Relaxed crystal structures

BaH2 (Fm-3m), relaxed in r2SCAN:
{"group": "Fm-3m", "cell": {"a": 6.334}, "sites": [["H", "8c", 0.25, 0.25, 0.25], ["Ba", "4a", 0, 0, 0]]}

RaH2 (Fm-3m), relaxed in r2SCAN:
{"group": "Fm-3m", "cell": {"a": 6.558}, "sites": [["H", "8c", 0.25, 0.25, 0.25], ["Ra", "4a", 0, 0, 0]]}

BaH2 (Fm-3m), relaxed in HSEsol:
{"group": "Fm-3m", "cell": {"a": 6.26}, "sites": [["H", "8c", 0.25, 0.25, 0.25], ["Ba", "4a", 0, 0, 0]]}
